Relaxed point defects in CaIn2Se4 (Fddd)

Each is one defect in a periodic cell, named by the atoms that it adds and removes. Nearby atoms may have rearranged, and its site needn't be the most stable one. Unless it was free, the lattice is the bulk crystal's, which may come from another functional.

Se in place of one Ca atom (Ca7In16Se33, charge +4), loosely relaxed in r2SCAN+rVV10:
56
Lattice="10.5994 0 6.7367 -10.5994 0 6.7367 0 -10.7819 6.7367" pbc="T T T"
In 0.124 -0.543 1.469
Se 0.018 -2.139 3.444
Se 3.259 -0.277 3.434
In -0.05 -6.842 4.665
Ca -2.623 -2.292 4.817
Ca 2.455 -2.798 5.185
Se -0.233 -3.51 6.404
Se -5.227 -1.905 6.485
Se 5.242 -1.918 6.51
Se -8.576 -0.11 6.52
Se 8.678 -0.013 6.719
Se 3.362 -5.192 6.801
Se -3.447 -5.503 6.973
Se 2.015 -0.264 6.965
Se -0.137 -7.592 7.142
In -5.532 -4.041 7.94
In -0.16 -1.368 7.929
Ca 2.754 -7.77 8.013
In 0.09 -5.244 8.203
In -5.23 -0.13 8.307
In 5.39 -5.059 8.512
Se -3.211 -7.119 8.754
In 5.378 -1.036 8.892
Se 5.264 -7.337 9.831
Se -5.376 -7.121 9.908
Se -3.2 -10.54 9.976
Se 1.429 -9.483 9.985
Se 1.935 -5.435 10.002
Se -1.976 -5.245 9.971
Se -8.606 -5.655 10.241
Se 8.595 -5.56 10.215
Se 5.373 -3.286 10.317
Se -5.394 -3.192 10.327
Se -0.154 -2.228 10.328
In -5.177 -9.623 11.332
Ca 2.682 -2.681 11.71
In 0.082 -5.674 11.777
In -5.287 -5.325 11.833
In 5.31 -10.467 11.919
Ca -2.678 -2.544 12.078
In 5.096 -6.613 12.258
In 0.213 -9.803 12.356
Se 0.003 -3.549 13.286
Se -1.968 -10.774 13.394
Se 3.213 -5.287 13.413
Se -0.024 -7.498 13.521
Se -3.309 -5.291 13.471
Se -5.219 -8.672 13.689
Se 5.159 -8.735 13.758
Ca 2.476 -8.214 15.129
Ca -2.596 -8.051 15.23
In 0.003 -4.48 15.697
Se -0.046 -8.963 16.575
Se 3.395 -10.634 16.85
Se -3.434 -10.654 16.877
In -0.051 -10.714 18.403

Se in place of one Ca atom (Ca7In16Se33, charge -2), loosely relaxed in r2SCAN+rVV10:
56
Lattice="10.5994 0 6.7367 -10.5994 0 6.7367 0 -10.7819 6.7367" pbc="T T T"
In -0.148 -0.142 1.832
Se 3.326 -0.078 3.424
Se -0.036 -1.968 3.612
In 0.018 -6.475 4.695
Ca 2.676 -2.684 5.058
Ca -2.685 -2.624 5.134
Se 0.022 -3.547 6.534
Se 5.287 -1.944 6.489
Se -5.344 -1.796 6.567
Se -8.918 -0.377 6.622
Se 3.336 -5.276 6.71
Se 1.975 -0.022 6.681
Se -3.344 -5.282 6.825
Se -1.94 -0.137 6.849
Se 8.512 -0.051 6.82
Se -0.217 -7.473 7.002
In -5.347 -4.044 7.909
In 0.076 -1.311 7.904
In 0.078 -5.312 8.416
In 5.247 -5.225 8.447
Ca -2.82 -8.049 8.569
In 5.321 -1.207 8.92
Se -0.117 -8.742 9.915
Se 5.419 -7.39 9.881
Se -5.439 -7.415 9.988
Se 3.228 -0.131 9.98
Se -8.61 -5.38 10.122
Se -1.944 -5.404 10.137
Se 8.638 -5.34 10.144
Se -3.43 -10.742 10.193
Se 1.985 -5.345 10.162
Se 5.367 -3.448 10.313
Se -0.048 -2.042 10.344
Se -5.308 -3.417 10.367
In -5.571 -9.649 11.461
Ca 2.727 -2.792 11.651
In 5.282 -10.518 11.797
In -5.276 -5.637 11.817
In 0.02 -5.615 11.836
Ca -2.725 -2.714 11.788
In -0.086 -9.651 12.292
In 5.337 -6.485 12.251
Se 0.006 -3.381 13.249
Se -7.457 -9.29 13.469
Se 3.319 -5.32 13.452
Se -3.318 -5.194 13.499
Se 5.262 -8.742 13.649
Se -4.44 -8.581 13.574
Se 0.061 -7.386 13.68
In -5.457 -10.575 15.027
Ca 2.677 -8.113 15.129
Ca -2.418 -7.964 15.431
In 0.016 -4.185 15.665
Se 0.134 -8.745 16.746
Se -3.352 -10.741 16.861
In -0.349 -10.589 18.402

Se in place of one Ca atom (Ca7In16Se33, charge -4), loosely relaxed in r2SCAN+rVV10:
56
Lattice="10.5994 0 6.7367 -10.5994 0 6.7367 0 -10.7819 6.7367" pbc="T T T"
In 0.046 -0.199 1.746
Se -0.1 -2.128 3.412
In 0.204 -6.562 4.551
Ca 2.526 -2.563 4.887
Ca -2.629 -2.878 5.152
Se 5.111 -2.038 6.399
Se 0.123 -3.525 6.456
Se -5.313 -2.079 6.59
Se -3.28 -5.502 6.765
Se 3.485 -5.513 6.772
Se 0.099 -7.426 6.958
Se -2.222 -0.733 7.198
In 0.148 -1.292 7.935
In -5.291 -4.326 8.013
In 0.131 -5.201 8.332
Ca 2.764 -8.162 8.389
In -5.077 -0.34 8.434
Ca -2.551 -8.113 8.547
In 5.354 -5.032 8.525
In 5.441 -0.798 8.781
Se 0.182 -8.764 9.854
Se 5.312 -7.306 9.923
Se 3.415 -10.769 10.007
Se -5.085 -7.335 10.028
Se 2.117 -5.292 9.99
Se 8.713 -5.475 10.116
Se -1.811 -5.325 10.066
Se -8.473 -5.242 10.189
Se 5.459 -3.225 10.269
Se -2.959 -10.638 10.358
Se -5.275 -3.376 10.394
Se 0.158 -1.957 10.394
Se 3.375 -0.001 10.402
In -5.156 -9.601 11.375
In 0.182 -5.434 11.728
Ca 2.851 -2.621 11.74
In -5.1 -5.578 11.844
In 5.151 -10.517 11.95
Ca -2.684 -2.534 11.927
In -0.727 -10.187 12.006
In 5.217 -6.667 12.41
Se 1.675 -10.761 13.115
Se -1.518 -7.932 13.139
Se 0.075 -3.252 13.192
Se 3.278 -5.251 13.375
Se -8.572 -10.776 13.535
Se 8.706 -10.728 13.451
Se -3.254 -5.004 13.581
Se 0.646 -7.002 13.686
Se -5.096 -8.839 13.833
Se 5.255 -8.827 13.849
In 0.114 -4.511 15.433
Ca -2.646 -8.265 15.72
Se 0.116 -8.79 16.618
Se -3.361 -10.766 17.125
In 0.135 -10.483 18.502

Se in place of one Ca atom (Ca7In16Se33, charge +1, atomic moments summing to 0.7 μB), loosely relaxed in r2SCAN+rVV10:
56
Lattice="10.5994 0 6.7367 -10.5994 0 6.7367 0 -10.7819 6.7367" pbc="T T T"
In -0.6 -0.245 1.961
Se 3.59 -0.347 3.005
Se -0.082 -2 3.698
In 0 -6.508 4.624
Ca -2.653 -2.869 5.048
Ca 2.539 -2.864 5.218
Se -5.233 -1.986 6.383
Se 5.205 -1.901 6.41
Se 3.311 -5.392 6.646
Se -0.047 -3.452 6.64
Se -3.312 -5.379 6.756
Se -0.05 -7.449 6.984
Se -8.924 -0.379 7.094
In -5.306 -4.152 7.896
In 0.047 -1.178 7.953
In -4.763 -0.222 8.125
Ca -2.779 -7.963 8.349
Se 2.612 -9.364 8.408
In 0.102 -5.274 8.435
In 5.208 -5.261 8.386
In 5.242 -1.156 8.858
Se 5.35 -7.433 9.84
Se -5.333 -7.258 9.843
Se -0.147 -8.762 9.908
Se -3.333 -10.755 10.002
Se 8.611 -5.394 10.072
Se -8.619 -5.34 10.123
Se -1.936 -5.326 10.116
Se 1.993 -5.412 10.18
Se 5.351 -3.432 10.172
Se -5.342 -3.271 10.289
Se 0.09 -1.92 10.403
In -5.273 -9.491 11.223
Ca 2.762 -2.874 11.599
In -5.304 -5.517 11.722
In 5.339 -10.456 11.752
In 0.003 -5.534 11.837
Ca -2.653 -2.702 11.778
In 5.304 -6.497 12.2
In -0.028 -9.514 12.341
Se 0.041 -3.283 13.268
Se 1.983 -10.76 13.403
Se 8.502 -10.722 13.364
Se -3.358 -5.306 13.436
Se 3.32 -5.331 13.436
Se -1.973 -10.778 13.544
Se 5.189 -8.74 13.604
Se -5.148 -8.738 13.65
Se 0.03 -7.276 13.714
Ca -2.529 -7.982 15.217
Ca 2.648 -8.031 15.153
In 0.002 -4.17 15.662
Se 0.108 -8.753 16.694
Se -3.222 -10.715 16.906
Se 3.317 -10.741 16.898
In -0.04 -10.48 18.538

Se in place of one Ca atom (Ca7In16Se33, charge +3, atomic moments summing to 0.7 μB), relaxed in r2SCAN+rVV10:
56
Lattice="10.5994 0 6.7367 -10.5994 0 6.7367 0 -10.7819 6.7367" pbc="T T T"
In 0.112 -0.517 1.464
Se 3.238 -0.381 3.362
Se 0.012 -2.059 3.493
In -0.081 -6.722 4.728
Ca -2.61 -2.336 4.834
Ca 2.455 -2.848 5.206
Se -0.246 -3.516 6.467
Se -5.189 -1.967 6.496
Se 5.292 -1.977 6.482
Se -8.551 -0.006 6.56
Se 3.411 -5.259 6.713
Se 8.673 -0.012 6.703
Se -3.454 -5.655 7.032
Se 2.022 -0.258 6.959
Se -0.179 -7.527 7.18
In -5.481 -4.129 7.949
In -0.144 -1.341 7.932
Ca 2.714 -7.769 7.984
In -5.199 -0.158 8.285
In -0.083 -5.206 8.36
In 5.357 -5.072 8.49
Se -3.359 -7.45 8.634
In 5.376 -1.038 8.846
Se 5.262 -7.352 9.805
Se -5.413 -7.222 9.866
Se -3.217 -10.559 9.977
Se 1.478 -9.496 9.995
Se 1.944 -5.392 9.984
Se 8.575 -5.476 10.222
Se -1.962 -5.165 10.198
Se -8.631 -5.578 10.262
Se 5.378 -3.284 10.284
Se -5.396 -3.239 10.319
Se -0.03 -2.078 10.364
In -5.208 -9.651 11.325
Ca 2.72 -2.641 11.705
In 5.255 -10.563 11.831
In 0.089 -5.576 11.786
In -5.178 -5.407 11.779
Ca -2.584 -2.593 11.984
In 5.099 -6.641 12.239
In 0.25 -9.747 12.365
Se 0.085 -3.458 13.338
Se -1.94 -10.738 13.379
Se 3.232 -5.294 13.402
Se 0.009 -7.438 13.521
Se -3.279 -5.309 13.511
Se 4.928 -8.829 13.617
Se -5.223 -8.699 13.682
Ca 2.445 -8.167 15.156
Ca -2.589 -7.999 15.201
In 0.003 -4.397 15.728
Se -0.065 -8.84 16.621
Se 3.38 -10.688 16.842
Se -3.418 -10.669 16.86
In -0.016 -10.603 18.429

Se in place of one Ca atom (Ca7In16Se33, charge -1, atomic moments summing to 0.7 μB), relaxed in r2SCAN+rVV10:
56
Lattice="10.5994 0 6.7367 -10.5994 0 6.7367 0 -10.7819 6.7367" pbc="T T T"
In 0.016 -0.048 1.804
Se -3.324 -0.079 3.357
Se 3.308 -0.139 3.39
Se -0.018 -1.899 3.586
In -0.024 -6.519 4.581
Ca 2.601 -2.678 4.992
Ca -2.651 -2.696 5.065
Se 5.241 -2.07 6.519
Se 0.006 -3.423 6.561
Se -5.313 -1.987 6.56
Se 3.336 -5.502 6.7
Se -3.314 -5.407 6.833
Se 8.628 -0.031 6.803
Se -0.303 -7.329 6.969
In -5.328 -4.224 7.938
In 0.022 -1.181 7.934
In 0.042 -5.184 8.437
In -5.329 -0.233 8.446
Ca -2.79 -8.118 8.494
In 5.225 -5.356 8.501
In 5.294 -1.268 8.931
Se -0.132 -8.662 9.921
Se 5.438 -7.51 9.916
Se -5.342 -7.428 9.945
Se -8.616 -5.355 10.135
Se 1.997 -5.304 10.125
Se 8.621 -5.31 10.069
Se 3.312 -0.072 10.134
Se -1.937 -5.319 10.179
Se -3.356 -0.091 10.189
Se 5.34 -3.516 10.3
Se -5.32 -3.46 10.371
Se 0.025 -1.961 10.365
In -5.305 -9.672 11.335
Ca 2.734 -2.791 11.665
In 5.234 -10.618 11.835
In -5.243 -5.666 11.78
In 0.064 -5.555 11.836
Ca -2.662 -2.716 11.809
In -0.051 -9.561 12.29
In 5.367 -6.621 12.285
Se 0.086 -3.313 13.255
Se -8.689 -10.658 13.441
Se -7.998 -8.226 13.445
Se 3.335 -5.446 13.44
Se 1.971 -10.741 13.456
Se -3.345 -5.387 13.526
Se -1.982 -10.772 13.559
Se -5.008 -8.864 13.721
Se 5.252 -8.866 13.694
Se 0.053 -7.311 13.691
Ca 2.651 -8.093 15.166
Ca -2.522 -8.02 15.193
In 0.024 -4.13 15.665
Se 0.021 -8.764 16.667
In -0.131 -10.535 18.485

Se in place of one Ca atom (Ca7In16Se33, charge -5, atomic moments summing to 0.6 μB), relaxed in r2SCAN+rVV10:
56
Lattice="10.5994 0 6.7367 -10.5994 0 6.7367 0 -10.7819 6.7367" pbc="T T T"
In 0.038 -0.227 1.735
Se 3.436 -0.014 3.261
Se -0.098 -2.1 3.481
In 0.21 -6.547 4.561
Ca 2.567 -2.608 4.957
Ca -2.645 -2.912 5.148
Se 5.209 -2.04 6.393
Se 1.797 -0.007 6.419
Se 0.113 -3.498 6.464
Se -5.336 -2.114 6.598
Se -3.284 -5.538 6.728
Se 3.486 -5.481 6.748
Se 0.105 -7.418 6.975
Se -2.267 -0.785 7.14
In 0.132 -1.217 7.941
In -5.293 -4.378 8.057
In 0.114 -5.178 8.33
Ca 2.752 -8.165 8.401
In -5.032 -0.353 8.42
Ca -2.55 -8.119 8.538
In 5.342 -5.019 8.522
In 5.394 -0.777 8.778
Se 0.179 -8.776 9.84
Se 5.278 -7.3 9.922
Se -5.085 -7.319 10.007
Se 2.102 -5.271 9.985
Se -1.819 -5.315 10.08
Se 8.688 -5.486 10.186
Se -3.011 -10.626 10.332
Se -8.43 -5.256 10.251
Se 5.44 -3.209 10.271
Se -5.252 -3.344 10.436
Se 0.136 -1.94 10.392
In -5.174 -9.576 11.379
In 0.179 -5.397 11.746
Ca 2.828 -2.606 11.749
In -5.083 -5.573 11.84
In 5.166 -10.516 11.932
In -0.627 -10.332 11.938
Ca -2.635 -2.537 11.894
In 5.177 -6.66 12.415
Se -1.506 -8.079 13.104
Se 0.073 -3.183 13.147
Se 8.702 -10.708 13.445
Se 3.237 -5.238 13.372
Se -8.573 -10.759 13.533
Se 0.601 -7.042 13.638
Se -3.232 -5.065 13.599
Se -5.125 -8.831 13.838
Se 5.244 -8.839 13.847
In 0.127 -4.504 15.439
Ca -2.654 -8.167 15.701
Se 0.098 -8.774 16.611
Se 3.346 -10.753 17.146
Se -3.331 -10.713 17.122
In 0.133 -10.467 18.497

Se in place of one In atom (Ca8In15Se33, charge +3), loosely relaxed in r2SCAN+rVV10:
56
Lattice="10.5994 0 6.7367 -10.5994 0 6.7367 0 -10.7819 6.7367" pbc="T T T"
In -0.024 -0.285 1.635
Se -3.342 0 3.374
Se -0.036 -1.917 3.59
In -0.027 -6.63 4.67
Ca -2.655 -2.835 5.012
Ca 2.665 -2.845 4.988
Se 5.294 -1.991 6.396
Se -5.243 -1.945 6.484
Se 0.016 -3.272 6.562
Se -3.32 -5.406 6.73
Se 3.34 -5.409 6.729
Se -0.038 -7.384 7.199
In -5.29 -4.177 7.895
In 0.011 -1.125 8.06
Ca -2.833 -8.057 8.324
Ca 2.704 -8.09 8.393
In 5.304 -5.19 8.423
In -0.005 -5.034 8.415
In -5.39 -0.266 8.397
In 5.484 -1.344 8.825
Se -0.172 -8.735 9.799
Se 5.294 -7.404 9.837
Se 3.254 -0.274 9.836
Se -5.361 -7.334 9.881
Se -3.334 -0.008 10
Se 3.277 -10.776 10.147
Se 1.972 -5.379 10.075
Se -2.012 -5.322 10.068
Se -8.654 -5.384 10.208
Se 8.609 -5.431 10.165
Se 5.337 -3.477 10.306
Se -5.321 -3.427 10.323
Se -0.047 -2.001 10.439
In -5.294 -9.527 11.222
In -0.039 -5.612 11.694
In 5.322 -10.515 11.755
In -5.272 -5.627 11.788
Ca 2.646 -2.862 11.814
Ca -2.681 -2.724 11.778
Se 0.102 -9.612 12.147
In 5.285 -6.564 12.247
Se -1.775 -10.559 13.318
Se -0.003 -3.524 13.274
Se 8.602 -10.749 13.445
Se 0.053 -7.591 13.397
Se 3.296 -5.354 13.443
Se -8.634 -10.776 13.459
Se -3.307 -5.428 13.481
Se 5.219 -8.797 13.631
Se -5.307 -8.838 13.674
Se 2.317 -10.682 14.391
Ca 2.667 -7.746 15.163
Ca -2.669 -8.058 15.255
In -0.032 -4.189 15.735
Se 0.054 -8.757 16.667
In -0.012 -10.53 18.512

Se in place of one In atom (Ca8In15Se33, charge +1), relaxed in r2SCAN+rVV10:
56
Lattice="10.5994 0 6.7367 -10.5994 0 6.7367 0 -10.7819 6.7367" pbc="T T T"
In -0.011 -0.161 1.723
Se -0.029 -1.914 3.59
In -0.002 -6.561 4.572
Ca -2.665 -2.75 5.017
Ca 2.61 -2.74 5.009
Se -0.02 -3.368 6.538
Se -5.235 -1.984 6.546
Se 5.221 -1.967 6.481
Se -3.311 -5.409 6.733
Se 3.341 -5.407 6.733
Se 8.636 -0.011 6.726
Se -8.637 -0.011 6.761
Se -0.028 -7.388 6.998
In -5.294 -4.231 7.939
In -0.005 -1.196 8.007
Ca -2.731 -8.08 8.395
Ca 2.678 -8.085 8.383
In 5.305 -5.151 8.427
In 0 -5.143 8.365
In -5.317 -0.251 8.412
In 5.321 -1.17 8.904
Se -0.01 -8.662 9.805
Se -5.308 -7.377 9.921
Se 5.309 -7.372 9.851
Se 1.984 -5.375 10.047
Se -3.292 -10.778 10.106
Se 3.315 -10.777 10.094
Se -8.609 -5.369 10.115
Se -1.984 -5.358 10.063
Se 8.61 -5.388 10.075
Se -3.338 -0.007 10.112
Se 3.309 -0.012 10.1
Se 5.323 -3.412 10.287
Se -5.314 -3.416 10.358
Se 0.029 -1.991 10.412
In -5.294 -9.621 11.307
In 0 -5.669 11.684
In 5.283 -10.53 11.795
In -5.285 -5.638 11.778
Ca -2.664 -2.704 11.813
Ca 2.724 -2.71 11.802
Se -0.008 -9.711 12.259
In 5.282 -6.559 12.268
Se 0.029 -3.533 13.216
Se 0.02 -7.609 13.435
Se 1.973 -10.702 13.548
Se -3.317 -5.395 13.468
Se 3.292 -5.39 13.467
Se -1.992 -10.717 13.594
Se -5.259 -8.815 13.727
Se 5.256 -8.799 13.66
Ca -2.656 -8.094 15.244
Ca 2.715 -8.059 15.232
In 0.002 -4.158 15.686
Se 0.032 -8.785 16.632
In 0.011 -10.522 18.517

Se in place of one In atom (Ca8In15Se33, charge +2, atomic moments summing to 0.6 μB), loosely relaxed in r2SCAN+rVV10:
56
Lattice="10.5994 0 6.7367 -10.5994 0 6.7367 0 -10.7819 6.7367" pbc="T T T"
In -0.008 -0.201 1.687
Se -3.329 -0.002 3.403
Se 3.288 -0.009 3.411
Se -0.038 -1.897 3.599
In -0.02 -6.554 4.622
Ca -2.649 -2.804 5.038
Ca 2.658 -2.818 4.989
Se 5.304 -2.004 6.406
Se -5.262 -1.959 6.493
Se 0.031 -3.274 6.567
Se -3.311 -5.41 6.72
Se 3.342 -5.408 6.719
Se -8.63 -0.01 6.731
Se -0.024 -7.35 7.074
In -5.288 -4.197 7.892
In -0.005 -1.142 8.094
Ca -2.743 -8.075 8.347
Ca 2.669 -8.096 8.376
In 5.304 -5.189 8.416
In 0.005 -5.068 8.385
In -5.383 -0.265 8.4
In 5.487 -1.321 8.831
Se -0.052 -8.684 9.766
Se 5.296 -7.411 9.822
Se 3.268 -0.245 9.802
Se -5.346 -7.351 9.873
Se -2.002 -5.334 10.049
Se -3.349 -0.01 10.036
Se 1.97 -5.381 10.07
Se 8.601 -5.385 10.114
Se -8.635 -5.337 10.15
Se 5.335 -3.47 10.299
Se -5.309 -3.435 10.32
Se -0.023 -2 10.471
In -5.34 -9.564 11.21
In -0.042 -5.682 11.688
In 5.31 -10.523 11.779
In -5.277 -5.642 11.773
Ca 2.654 -2.843 11.797
Ca -2.662 -2.731 11.781
In 5.302 -6.582 12.238
Se -0.014 -9.66 12.252
Se 0.005 -3.553 13.238
Se 0.026 -7.6 13.449
Se 3.307 -5.371 13.42
Se 8.616 -10.767 13.466
Se -3.315 -5.434 13.465
Se -1.886 -10.644 13.552
Se 5.249 -8.797 13.647
Se -5.324 -8.847 13.662
Se 2.221 -10.636 14.292
Ca -2.651 -8.085 15.248
Ca 2.655 -7.761 15.16
In -0.032 -4.143 15.707
Se 0.047 -8.741 16.683
In -0.008 -10.509 18.529

Ca in place of one Se atom (Ca9In16Se31, charge +2), relaxed in r2SCAN+rVV10:
56
Lattice="10.5994 0 6.7367 -10.5994 0 6.7367 0 -10.7819 6.7367" pbc="T T T"
In -0.012 -0.711 1.439
Se 3.223 -0.289 3.425
Se -3.17 -0.357 3.476
In 0.006 -6.281 4.447
Ca -0.128 -0.941 4.56
Ca -3.068 -3.116 5.234
Ca 2.952 -3.036 5.309
Se -0.064 -3.159 6.435
Se 5.452 -2.13 6.514
Se -5.441 -2.154 6.614
Se 3.37 -5.621 6.685
Se -0.033 -7.247 6.838
Se -3.358 -5.577 6.802
In -5.401 -4.421 7.983
In -0.009 -0.899 7.977
Ca -2.625 -8.19 8.344
Ca 2.575 -8.173 8.346
In -0.018 -5.08 8.276
In 5.298 -5.323 8.424
In -5.404 -0.39 8.439
In 5.412 -1.396 8.942
Se -0.026 -9.108 9.832
Se -5.219 -7.587 9.931
Se 5.303 -7.538 9.851
Se 1.942 -5.372 9.963
Se -1.944 -5.349 10.019
Se 8.66 -4.988 10.011
Se 3.418 -0.119 10.021
Se -8.674 -4.926 10.053
Se -3.4 -0.108 10.075
Se 5.152 -3.615 10.305
Se 0.031 -1.807 10.309
Se -5.226 -3.588 10.383
In -5.206 -9.821 11.339
Ca -2.593 -2.646 11.644
In 0.021 -5.484 11.698
Ca 2.65 -2.609 11.703
In 5.248 -10.703 11.811
In -5.176 -5.829 11.765
In 5.27 -6.747 12.269
In 0.017 -8.957 12.428
Se 0.029 -3.281 13.083
Se 1.918 -10.612 13.31
Se -8.625 -10.701 13.407
Se 8.629 -10.696 13.375
Se -1.931 -10.514 13.392
Se 3.277 -5.591 13.447
Se -3.301 -5.532 13.508
Se -5.313 -8.973 13.743
Se 5.315 -8.976 13.674
Se 0.035 -6.93 13.837
Ca 2.768 -8.163 15.117
Ca -2.672 -8.104 15.135
In -0.014 -3.56 15.671
Se 0.057 -8.593 16.607
In 0.009 -10.337 18.471

Ca in place of one Se atom (Ca9In16Se31, charge +4), relaxed in r2SCAN+rVV10:
56
Lattice="10.5994 0 6.7367 -10.5994 0 6.7367 0 -10.7819 6.7367" pbc="T T T"
In -0.756 -0.176 2.192
Se 3.402 -0.015 2.918
Se -3.342 -0.133 3.346
Se 0.039 -2.026 3.638
In 0.053 -6.496 4.61
Ca -2.605 -2.796 5.041
Ca 2.608 -2.865 5.111
Se 0 -3.481 6.512
Se -5.339 -1.989 6.54
Se 5.157 -1.961 6.497
Ca -7.515 -0.114 6.678
Se 3.369 -5.449 6.759
Se -3.304 -5.336 6.753
Se 0.091 -7.494 6.971
In 0.043 -1.228 7.846
In -5.339 -4.252 7.99
Ca -2.692 -7.878 8.322
In -0.037 -5.222 8.35
In -4.785 -0.226 8.34
In 5.37 -5.183 8.394
Ca 2.724 -7.816 8.752
In 5.162 -1.248 8.951
Se 5.452 -7.395 9.841
Se -5.294 -7.279 9.798
Se -0.048 -8.717 9.923
Se -8.559 -5.371 10.109
Se 1.909 -5.442 10.089
Se 8.67 -5.352 10.084
Se -1.966 -5.334 10.093
Se 5.396 -3.48 10.273
Se 0.066 -2.011 10.293
Se -5.33 -3.355 10.371
Se 3.259 -0.028 10.415
In -5.196 -9.445 11.146
Ca 2.754 -3.155 11.476
In -5.303 -5.601 11.744
In 5.015 -10.554 11.784
In -0.063 -5.508 11.84
Ca -2.69 -2.785 11.848
In 5.356 -6.568 12.252
In -0.005 -9.478 12.379
Se 0.169 -3.235 13.225
Se 2.004 -10.742 13.42
Se -3.292 -5.405 13.405
Se 3.339 -5.4 13.41
Se 8.602 -10.767 13.463
Se -2.005 -10.736 13.564
Se -5.471 -8.854 13.634
Se 5.231 -8.818 13.631
Se 0.073 -7.225 13.7
Ca 2.678 -7.975 15.069
Ca -2.465 -7.868 15.164
In 0.072 -4.211 15.595
Se 0.102 -8.695 16.581
Se -3.323 -10.747 17.121
In -0.661 -10.552 18.037

Ca in place of one Se atom (Ca9In16Se31, charge -2), loosely relaxed in r2SCAN+rVV10:
56
Lattice="10.5994 0 6.7367 -10.5994 0 6.7367 0 -10.7819 6.7367" pbc="T T T"
In 0.071 -0.024 1.836
Se -0.072 -2.143 3.875
In -0.194 -6.541 4.936
Ca -2.66 -2.909 5.04
Ca 2.473 -2.934 5.167
Se 5.271 -1.989 6.368
Se -5.261 -2.049 6.483
Se -0.102 -3.631 6.647
Se -3.32 -5.525 6.7
Se 3.351 -5.472 6.692
Se 2.018 -0.341 6.802
Se -2.059 -0.218 6.875
Se 0 -7.762 7.931
In -5.268 -4.267 7.944
Ca -2.952 -8.318 7.975
Ca 2.937 -8.244 7.969
In -0.035 -1.296 7.999
In -5.092 -0.233 8.259
In 5.315 -5.105 8.416
In 0 -5.202 8.599
In 5.331 -1.1 8.751
Se 3.298 -10.732 9.78
Se 5.316 -7.356 9.754
Se -5.286 -7.308 9.79
Se -3.219 -10.698 9.925
Se 8.429 -5.335 9.863
Se -8.54 -5.395 10.091
Se 5.226 -3.312 10.213
Se -5.272 -3.345 10.307
Se -1.902 -5.394 10.424
Se 1.946 -5.39 10.369
Se 0.029 -1.993 10.45
Ca 0.054 -7.711 10.692
In -5.212 -9.561 11.164
In 5.085 -10.566 11.663
In -5.233 -5.584 11.685
Ca -2.654 -2.487 11.818
Ca 2.723 -2.431 11.809
In -0.02 -10.444 11.859
In 5.201 -6.542 12.171
In 0.041 -5.097 12.228
Se 8.532 -10.661 13.198
Se -8.463 -10.588 13.155
Se -3.354 -5.267 13.437
Se 4.97 -8.808 13.517
Se 0.053 -7.321 13.517
Se 3.315 -5.33 13.468
Se -4.998 -8.772 13.572
Se 0.091 -2.987 13.585
Ca -2.42 -7.989 15.11
Ca 2.507 -7.905 15.203
In 0.008 -4.288 15.827
Se 0.023 -8.798 16.499
Se 3.397 -10.705 16.728
Se -3.389 -10.699 16.904
In 0.013 -10.402 18.442

Ca in place of one Se atom (Ca9In16Se31, charge +1, atomic moments summing to 0.6 μB), loosely relaxed in r2SCAN+rVV10:
56
Lattice="10.5994 0 6.7367 -10.5994 0 6.7367 0 -10.7819 6.7367" pbc="T T T"
In -0.019 -0.646 1.386
In -0.015 -3.563 2.463
Se -3.157 -0.37 3.439
Se 3.208 -0.315 3.381
Ca -0.129 -0.855 4.434
In 0.014 -6.413 4.483
Ca -2.983 -3.211 5.118
Ca 2.879 -3.102 5.181
Se -0.066 -3.186 6.39
Se 5.377 -2.137 6.484
Se -5.355 -2.145 6.568
Se 3.361 -5.623 6.687
Se -3.35 -5.587 6.815
Se -0.032 -7.248 6.917
In -0.014 -0.92 7.939
In -5.378 -4.392 7.962
Ca -2.6 -8.19 8.349
Ca 2.544 -8.17 8.342
In -0.022 -5.026 8.306
In 5.283 -5.327 8.422
In -5.394 -0.388 8.409
In 5.401 -1.389 8.909
Se 5.269 -7.543 9.847
Se -0.025 -8.955 9.909
Se -5.183 -7.601 9.936
Se 1.939 -5.314 10
Se 8.617 -5.27 10.02
Se 3.436 -0.119 10.024
Se -1.943 -5.295 10.062
Se -8.613 -5.204 10.058
Se -3.431 -0.107 10.082
Se 5.166 -3.607 10.289
Se 0.025 -1.856 10.28
Se -5.236 -3.591 10.371
In -5.176 -9.846 11.344
Ca -2.589 -2.63 11.706
Ca 2.642 -2.599 11.743
In 5.202 -10.697 11.801
In -5.194 -5.833 11.759
In 0.022 -5.409 11.752
In 5.281 -6.749 12.268
In 0.029 -8.92 12.482
Se 0.031 -3.254 13.242
Se -8.6 -10.631 13.322
Se 1.919 -10.599 13.321
Se 8.597 -10.626 13.285
Se -1.927 -10.485 13.4
Se 3.296 -5.548 13.419
Se -3.316 -5.509 13.501
Se -5.299 -8.958 13.737
Se 5.276 -8.969 13.675
Se 0.044 -6.879 13.874
Ca 2.747 -8.051 15.172
Ca -2.645 -8.041 15.182
Se 0.062 -8.67 16.559
In 0.01 -10.39 18.42
